Relaxed structures: R-3m NaScO2(10-14) on P42/mnm SnO2(100)

3 cells of NaScO2(10-14) on 4 of SnO2(100), with [1-210] along [001]; the film is strained by +1.6% and −2.2% in the plane and +0.4% along its normal. The learned potential PET-MAD placed the film on the substrate, for up to three pairs of terminations. DFT then relaxed up to 6 Å on each side of the interface, with the rest of the substrate held and the rest of the film rigid, and the same atoms of each slab alone.

The interface (24 Na, 112 O, 24 Sc and 32 Sn atoms), relaxed in r2SCAN+rVV10:
192
Lattice="3.2048 0 0 0 19.0078 0 0 0 50.4" pbc="T T F"
O 3.204 1.725 6.848
O 3.204 6.477 6.848
O 3.204 11.229 6.848
O 3.204 15.981 6.848
Sn 1.601 2.321 7.883
Sn 1.601 7.073 7.883
Sn 1.601 11.825 7.883
Sn 1.601 16.577 7.883
O 0 3.425 8.742
O 0 8.177 8.742
O 0 12.929 8.742
O 0 17.681 8.742
O 1.601 0.973 9.4
O 1.601 5.725 9.4
O 1.601 10.477 9.4
O 1.601 15.229 9.4
Sn 3.203 0.005 10.284
Sn 3.203 4.757 10.284
Sn 3.203 9.509 10.284
Sn 3.203 14.261 10.284
O 1.601 3.822 11.192
O 1.601 8.574 11.192
O 1.601 13.326 11.192
O 1.601 18.078 11.192
O 0 1.451 11.744
O 0 6.203 11.744
O 0 10.955 11.744
O 0 15.707 11.744
Sn 1.602 2.376 12.656
Sn 1.602 7.128 12.656
Sn 1.602 11.88 12.656
Sn 1.602 16.632 12.656
O 0 3.3 13.58
O 0 8.052 13.58
O 0 12.803 13.58
O 0 17.555 13.58
O 1.602 0.923 14.109
O 1.602 5.676 14.109
O 1.602 10.427 14.109
O 1.602 15.179 14.109
Sn 0 0 15.032
Sn 0 4.752 15.032
Sn 0 9.504 15.032
Sn 0 14.256 15.032
O 1.602 3.828 15.956
O 1.602 8.58 15.956
O 1.602 13.332 15.956
O 1.602 18.084 15.956
O 0 1.452 16.485
O 0 6.204 16.485
O 0 10.956 16.485
O 0 15.708 16.485
Sn 1.602 2.376 17.408
Sn 1.602 7.128 17.408
Sn 1.602 11.88 17.408
Sn 1.602 16.632 17.408
O 0 3.3 18.332
O 0 8.052 18.332
O 0 12.803 18.332
O 0 17.555 18.332
O 1.602 0.923 18.861
O 1.602 5.676 18.861
O 1.602 10.427 18.861
O 1.602 15.179 18.861
Sn 0 0 19.784
Sn 0 4.752 19.784
Sn 0 9.504 19.784
Sn 0 14.256 19.784
O 1.602 3.818 20.62
O 1.602 8.585 20.717
O 1.602 13.317 20.688
O 1.602 18.039 20.693
O 0 1.434 21.234
O 0 6.2 21.251
O 0 10.93 21.275
O 0 15.648 21.328
Sn 1.603 2.464 22.116
Sn 1.603 11.862 22.144
Sn 1.603 7.095 22.197
Sn 1.603 16.644 22.174
O 0 3.426 22.918
O 0 8.136 23.035
O 0 12.875 22.977
O 0 17.585 23.087
O 1.603 1.034 23.564
O 1.603 5.79 23.747
O 1.603 10.577 23.766
O 1.603 15.347 23.813
Sn 0 0.079 24.443
Sn 0 14.165 24.501
Sn 0 4.667 24.637
Sn 0 9.45 24.554
O 1.603 3.587 25.234
O 1.603 13.339 25.368
O 1.603 8.671 25.516
O 1.603 18.471 25.505
O 0 5.755 26.374
Sc 1.603 6.88 27.144
O 0 11.371 27.19
Na 1.603 2.893 27.282
Sc 1.603 12.686 27.419
Na 1.603 15.867 27.478
O 0 1.291 27.633
Na 1.603 9.756 27.56
O 0 14.146 27.592
O 0 17.528 27.65
Sc 1.603 18.786 27.644
O 0 8.087 27.684
O 1.603 6.464 29.279
O 1.603 12.764 29.528
O 1.603 0.127 29.708
Sc 0 1.507 29.716
Na 0 4.718 29.672
Sc 0 7.866 29.691
Sc 0 14.194 29.701
O 1.603 2.957 29.829
Na 0 11.036 29.75
O 1.603 9.263 29.918
O 1.603 15.554 29.916
Na 0 17.328 29.869
O 0 7.894 31.838
O 0 1.622 31.859
O 0 14.244 31.858
Sc 1.603 3 31.985
Na 1.603 6.159 32.016
Sc 1.603 9.326 32.001
Na 1.603 12.502 31.988
Sc 1.603 15.648 32.009
Na 1.603 18.851 32.02
O 0.001 4.392 32.135
O 0.001 10.728 32.135
O 0.001 17.064 32.135
O 1.602 3.107 34.135
O 1.602 9.443 34.135
O 1.602 15.779 34.135
Na 0 1.333 34.269
Sc 0 4.501 34.27
Na 0 7.669 34.269
Sc 0 10.837 34.27
Na 0 14.005 34.269
Sc 0 17.173 34.27
O 1.603 5.896 34.404
O 1.603 12.232 34.404
O 1.603 18.568 34.404
O 3.204 4.611 36.403
O 3.204 10.947 36.403
O 3.204 17.283 36.403
Na 1.602 2.837 36.537
Sc 1.602 6.005 36.538
Na 1.602 9.173 36.537
Sc 1.602 12.341 36.538
Na 1.602 15.509 36.537
Sc 1.602 18.677 36.538
O 0.001 1.064 36.672
O 0.001 7.4 36.672
O 0.001 13.736 36.672
O 1.602 6.115 38.671
O 1.602 12.451 38.671
O 1.602 18.787 38.671
Sc 0 1.173 38.806
Na 0 4.341 38.805
Sc 0 7.509 38.806
Na 0 10.677 38.805
Sc 0 13.845 38.806
Na 0 17.013 38.805
O 1.603 2.568 38.94
O 1.603 8.904 38.94
O 1.603 15.24 38.94
O 0.001 1.271 40.916
O 0.001 7.607 40.916
O 0.001 13.943 40.916
Na 1.602 5.856 41.043
Na 1.602 12.192 41.043
Na 1.602 18.528 41.043
Sc 1.601 2.639 41.081
Sc 1.601 8.975 41.081
Sc 1.601 15.311 41.081
O 0.001 4.082 41.184
O 0.001 10.418 41.184
O 0.001 16.754 41.184
O 1.605 2.798 43.169
Sc 3.204 4.263 43.205
O 1.605 9.133 43.169
Sc 3.204 10.599 43.205
O 1.605 15.47 43.169
Sc 3.204 16.935 43.205
Na 0.002 1.004 43.446
O 1.605 5.535 43.409
Na 0.002 7.34 43.446
O 1.605 11.871 43.409
Na 0.002 13.676 43.446
O 1.605 18.207 43.409

The strained slab of R-3m NaScO2(10-14) alone (24 Na, 48 O and 24 Sc atoms), relaxed in r2SCAN+rVV10:
96
Lattice="3.2048 0 0 0 19.0078 0 0 0 30.24" pbc="T T F"
Na 1.604 3.286 7.075
O 0.002 5.088 7.104
Na 1.605 9.622 7.073
O 0.002 11.423 7.103
Na 1.607 15.958 7.078
O 0.002 17.76 7.104
Sc 1.604 0.03 7.312
O 0.002 1.494 7.345
Sc 1.604 6.366 7.312
O 0.003 7.83 7.345
Sc 1.605 12.702 7.312
O 0.003 14.166 7.346
O 1.605 0.202 9.329
O 1.605 6.538 9.329
O 1.605 12.873 9.33
Sc 0.002 1.648 9.435
Sc 0.002 7.984 9.435
Sc 0.003 14.319 9.436
Na 0.002 4.766 9.478
Na 0.001 11.101 9.478
Na 0.001 17.438 9.477
O 1.605 3.017 9.604
O 1.605 9.353 9.604
O 1.605 15.688 9.604
O 0.003 1.704 11.576
O 0.003 8.04 11.576
O 0.003 14.376 11.576
Sc 1.605 3.104 11.726
Na 1.606 6.279 11.715
Sc 1.605 9.44 11.726
Na 1.605 12.614 11.716
Sc 1.605 15.776 11.726
Na 1.605 18.95 11.716
O 0.003 4.505 11.852
O 0.003 10.841 11.852
O 0.003 17.177 11.852
O 1.605 3.221 13.852
O 1.605 9.557 13.852
O 1.605 15.893 13.852
Na 0.003 1.446 13.986
Sc 0.003 4.614 13.986
Na 0.003 7.782 13.986
Sc 0.003 10.95 13.986
Na 0.003 14.118 13.986
Sc 0.003 17.286 13.986
O 1.606 6.009 14.12
O 1.606 12.345 14.12
O 1.606 18.681 14.12
O 0.002 4.725 16.12
O 0.002 11.061 16.12
O 0.002 17.397 16.12
Na 1.605 2.95 16.254
Sc 1.605 6.118 16.255
Na 1.605 9.286 16.254
Sc 1.605 12.454 16.255
Na 1.605 15.622 16.254
Sc 1.605 18.79 16.255
O 0.003 1.177 16.389
O 0.003 7.513 16.389
O 0.003 13.849 16.389
O 1.605 6.229 18.388
O 1.605 12.565 18.388
O 1.605 18.901 18.388
Sc 0.003 1.286 18.523
Na 0.003 4.454 18.522
Sc 0.003 7.622 18.523
Na 0.003 10.79 18.522
Sc 0.003 13.958 18.523
Na 0.003 17.126 18.522
O 1.606 2.681 18.657
O 1.606 9.017 18.657
O 1.606 15.353 18.657
O 0.004 1.385 20.633
O 0.004 7.721 20.633
O 0.004 14.057 20.633
Sc 1.604 2.753 20.798
Na 1.605 5.97 20.76
Sc 1.604 9.089 20.798
Na 1.605 12.306 20.76
Sc 1.604 15.425 20.798
Na 1.605 18.642 20.76
O 0.004 4.195 20.901
O 0.004 10.531 20.901
O 0.004 16.867 20.901
O 1.608 2.911 22.886
Sc 0.002 4.376 22.921
O 1.608 9.247 22.886
Sc 0.002 10.712 22.921
O 1.608 15.583 22.886
Sc 0.002 17.048 22.921
O 1.608 5.649 23.126
O 1.608 11.985 23.126
O 1.608 18.321 23.126
Na 0.005 1.117 23.163
Na 0.005 7.453 23.163
Na 0.005 13.789 23.163
